Relaxed structures: Fm-3m Al(111) on Cmcm Nb2B3(010)

12 cells of Al(111) on 8 of Nb2B3(010), with [3-2-1] along [201]; the film is strained by +2.3% and −1.9% in the plane and +0.1% along its normal. The learned potential PET-MAD placed the film on the substrate, for up to three pairs of terminations. DFT then relaxed up to 6 Å on each side of the interface, with the rest of the substrate held and the rest of the film rigid, and the same atoms of each slab alone.

The interface (Al72B96Nb64), relaxed in r2SCAN+rVV10:
232
Lattice="3.1233 6.6035 0 -9.3698 6.6035 0 0 0 44.8" pbc="T T F"
Nb -2.341 1.65 6.734
Nb -5.465 4.951 6.734
Nb -2.341 4.951 6.734
Nb 0.782 4.951 6.734
Nb -8.588 8.253 6.734
Nb -5.465 8.253 6.734
Nb -2.341 8.253 6.734
Nb -5.465 11.555 6.734
B -3.903 3.297 7.433
B -0.78 3.297 7.433
B -7.026 6.599 7.433
B -3.903 6.599 7.433
B -0.78 6.599 7.433
B 2.344 6.599 7.433
B -7.026 9.901 7.433
B -3.903 9.901 7.433
B -2.342 3.3 8.373
B 0.781 3.3 8.373
B -8.588 6.601 8.373
B -5.465 6.601 8.373
B -2.342 6.601 8.373
B 0.781 6.601 8.373
B -5.465 9.903 8.373
B -2.342 9.903 8.373
Nb -0.781 1.649 9.29
Nb -3.905 4.951 9.29
Nb -0.781 4.951 9.29
Nb 2.342 4.951 9.29
Nb -7.028 8.253 9.29
Nb -3.905 8.253 9.29
Nb -0.781 8.253 9.29
Nb -3.905 11.555 9.29
B -2.343 3.3 10.172
B 0.78 3.3 10.172
B -8.59 6.602 10.172
B -5.467 6.602 10.172
B -2.343 6.602 10.172
B 0.78 6.601 10.172
B -5.467 9.903 10.172
B -2.343 9.903 10.172
B -3.905 3.3 11.068
B -0.782 3.3 11.068
B -7.028 6.602 11.068
B -3.905 6.602 11.068
B -0.782 6.602 11.068
B 2.342 6.602 11.068
B -7.028 9.904 11.068
B -3.905 9.904 11.068
Nb -2.342 1.651 11.944
Nb 0.781 1.651 11.944
Nb -5.466 4.953 11.944
Nb -2.342 4.953 11.944
Nb 0.781 4.953 11.944
Nb -5.466 8.254 11.944
Nb -2.343 8.254 11.944
Nb -5.466 11.556 11.944
B -3.904 3.302 12.854
B -0.781 3.302 12.854
B -7.027 6.604 12.854
B -3.904 6.604 12.854
B -0.781 6.604 12.854
B 2.342 6.604 12.854
B -7.027 9.905 12.854
B -3.904 9.905 12.854
B -2.342 3.302 13.818
B 0.781 3.302 13.818
B -8.589 6.604 13.818
B -5.466 6.604 13.818
B -2.342 6.604 13.818
B 0.781 6.604 13.818
B -5.466 9.905 13.818
B -2.342 9.905 13.818
Nb -0.781 1.651 14.544
Nb -7.027 4.953 14.544
Nb -3.904 4.953 14.544
Nb -0.781 4.953 14.544
Nb 2.342 4.953 14.544
Nb -7.027 8.254 14.544
Nb -3.904 8.254 14.544
Nb -0.781 8.254 14.544
Nb -2.342 3.302 16.395
Nb 0.781 3.302 16.395
Nb -8.589 6.604 16.395
Nb -5.466 6.604 16.395
Nb -2.342 6.604 16.395
Nb 0.781 6.604 16.395
Nb -5.466 9.905 16.395
Nb -2.342 9.905 16.395
B -0.781 1.651 17.122
B -7.027 4.953 17.122
B -3.904 4.953 17.122
B -0.781 4.953 17.122
B 2.342 4.953 17.122
B -7.027 8.254 17.122
B -3.904 8.254 17.122
B -0.781 8.254 17.122
B -2.342 1.651 18.085
B 0.781 1.651 18.085
B -5.466 4.953 18.085
B -2.342 4.953 18.085
B 0.781 4.953 18.085
B -5.466 8.254 18.085
B -2.343 8.254 18.085
B -5.466 11.556 18.085
Nb -3.904 3.302 18.995
Nb -0.781 3.302 18.995
Nb -7.027 6.604 18.995
Nb -3.904 6.604 18.995
Nb -0.781 6.604 18.995
Nb 2.342 6.604 18.995
Nb -7.027 9.905 18.995
Nb -3.904 9.905 18.995
B 0.775 1.651 19.888
B -2.342 4.948 19.885
B -5.467 4.953 19.878
B 0.779 4.954 19.892
B -5.468 8.262 19.88
B -2.342 8.25 19.881
B 0.781 8.253 19.89
B -5.471 11.561 19.884
B -0.787 1.65 20.797
B -7.033 4.957 20.777
B -3.903 4.951 20.776
B -0.785 4.951 20.789
B 2.339 4.954 20.792
B -7.033 8.257 20.782
B -3.905 8.256 20.774
B -0.781 8.253 20.785
Nb -2.349 3.296 21.681
Nb 0.779 3.295 21.682
Nb -8.598 6.607 21.68
Nb -5.466 6.614 21.65
Nb -2.349 6.597 21.667
Nb 0.779 6.608 21.689
Nb -5.468 9.918 21.666
Nb -2.346 9.902 21.654
B -0.787 1.643 22.647
B -0.787 4.944 22.61
B -7.033 4.964 22.588
B -3.91 4.957 22.587
B -7.034 8.265 22.596
B -3.908 8.258 22.59
B -0.788 8.251 22.603
B -7.027 11.554 22.629
B 0.774 1.647 23.526
B -2.365 4.941 23.514
B 0.781 4.943 23.507
B -5.473 4.963 23.46
B -2.365 8.241 23.491
B -5.456 8.277 23.471
B 0.773 8.253 23.543
B -5.457 11.572 23.52
Nb -6.969 6.626 24.248
Nb -3.974 3.306 24.268
Nb -0.793 3.321 24.306
Nb -3.948 6.605 24.28
Nb -0.829 6.606 24.272
Nb -6.988 9.879 24.309
Nb -3.878 9.923 24.267
Nb 2.317 6.563 24.363
Al 0.489 8.442 26.032
Al -2.586 4.912 26.098
Al -5.007 11.797 26.146
Al -2.407 7.946 26.16
Al -7.706 8.123 26.451
Al -5.103 9.153 26.52
Al -5.46 3.941 26.561
Al -5.435 6.541 26.642
Al -0.124 5.892 26.739
Al 1.969 4.293 26.768
Al -0.449 3.177 26.947
Al 2.438 7.012 27.01
Al -3.806 3.569 28.847
Al -3.554 6.329 28.803
Al -3.254 9.057 28.801
Al -5.591 10.768 28.838
Al -1.305 4.714 28.941
Al -6.126 5.207 28.881
Al -0.976 7.452 28.874
Al -5.865 8.005 28.872
Al -1.574 1.917 28.981
Al 1.166 2.969 29.017
Al 1.353 5.727 29.037
Al -8.392 6.857 28.989
Al 0.154 1.699 31.239
Al -2.188 3.35 31.239
Al 0.414 4.451 31.239
Al -4.531 5.001 31.239
Al -1.928 6.102 31.239
Al -6.873 6.652 31.239
Al 0.675 7.202 31.239
Al -4.27 7.753 31.239
Al -1.668 8.853 31.239
Al -6.613 9.403 31.239
Al -4.01 10.504 31.239
Al -6.353 12.155 31.239
Al -0.54 3.167 33.538
Al -2.882 4.818 33.538
Al -0.28 5.918 33.538
Al -5.225 6.469 33.538
Al 2.323 7.019 33.538
Al -2.622 7.569 33.538
Al -7.567 8.12 33.538
Al -0.019 8.67 33.538
Al -4.964 9.22 33.538
Al -2.362 10.321 33.538
Al -7.307 10.871 33.538
Al -4.704 11.972 33.538
Al -1.517 1.87 35.831
Al 1.086 2.971 35.831
Al -3.859 3.521 35.831
Al -1.256 4.622 35.831
Al -6.202 5.172 35.831
Al 1.346 5.722 35.831
Al -3.599 6.273 35.831
Al -8.544 6.823 35.831
Al -0.996 7.373 35.831
Al -5.941 7.924 35.831
Al -3.338 9.024 35.831
Al -5.681 10.675 35.831
Al 0.116 1.676 38.148
Al -2.227 3.327 38.148
Al 0.376 4.427 38.148
Al -4.569 4.978 38.148
Al -1.967 6.078 38.148
Al -6.912 6.628 38.148
Al 0.636 7.179 38.148
Al -4.309 7.729 38.148
Al -1.706 8.83 38.148
Al -6.652 9.38 38.148
Al -4.049 10.48 38.148
Al -6.391 12.131 38.148

The strained slab of Fm-3m Al(111) alone (Al72), relaxed in r2SCAN+rVV10:
72
Lattice="3.1233 6.6035 0 -9.3698 6.6035 0 0 0 25.6" pbc="T T F"
Al -0.536 3.26 6.978
Al -2.878 4.911 6.977
Al -0.275 6.011 6.978
Al -5.221 6.562 6.978
Al 2.327 7.112 6.978
Al -2.618 7.662 6.978
Al -7.563 8.213 6.978
Al -0.015 8.763 6.978
Al -4.96 9.313 6.978
Al -2.358 10.414 6.978
Al -7.303 10.964 6.978
Al -4.7 12.065 6.977
Al -1.531 1.946 9.303
Al 1.072 3.047 9.303
Al -3.873 3.597 9.303
Al -1.27 4.698 9.303
Al -6.216 5.248 9.303
Al 1.332 5.798 9.303
Al -3.613 6.349 9.303
Al -8.558 6.899 9.303
Al -1.01 7.449 9.303
Al -5.955 8 9.303
Al -3.353 9.1 9.303
Al -5.695 10.751 9.303
Al 0.069 1.741 11.651
Al -2.273 3.392 11.651
Al 0.329 4.493 11.651
Al -4.616 5.043 11.651
Al -2.013 6.143 11.651
Al -6.958 6.694 11.651
Al 0.59 7.244 11.651
Al -4.355 7.794 11.651
Al -1.753 8.895 11.651
Al -6.698 9.445 11.651
Al -4.095 10.546 11.651
Al -6.438 12.197 11.651
Al -0.625 3.209 13.95
Al 1.978 4.309 13.95
Al -2.967 4.859 13.95
Al -0.365 5.96 13.95
Al -5.31 6.51 13.95
Al 2.238 7.061 13.95
Al -2.707 7.611 13.95
Al -7.652 8.161 13.95
Al -0.104 8.711 13.95
Al -5.05 9.262 13.95
Al -2.447 10.362 13.95
Al -4.789 12.013 13.95
Al -1.602 1.912 16.243
Al 1.001 3.013 16.243
Al -3.944 3.563 16.243
Al -1.341 4.664 16.243
Al -6.287 5.214 16.243
Al 1.261 5.764 16.243
Al -3.684 6.314 16.243
Al -8.629 6.865 16.243
Al -1.081 7.415 16.243
Al -6.026 7.965 16.243
Al -3.424 9.066 16.243
Al -5.766 10.717 16.243
Al 0.03 1.718 18.56
Al -2.312 3.368 18.56
Al 0.291 4.469 18.56
Al -4.654 5.019 18.56
Al -2.052 6.12 18.56
Al -6.997 6.67 18.56
Al 0.551 7.22 18.56
Al -4.394 7.771 18.56
Al -1.791 8.871 18.56
Al -6.737 9.422 18.56
Al -4.134 10.522 18.56
Al -6.476 12.173 18.56
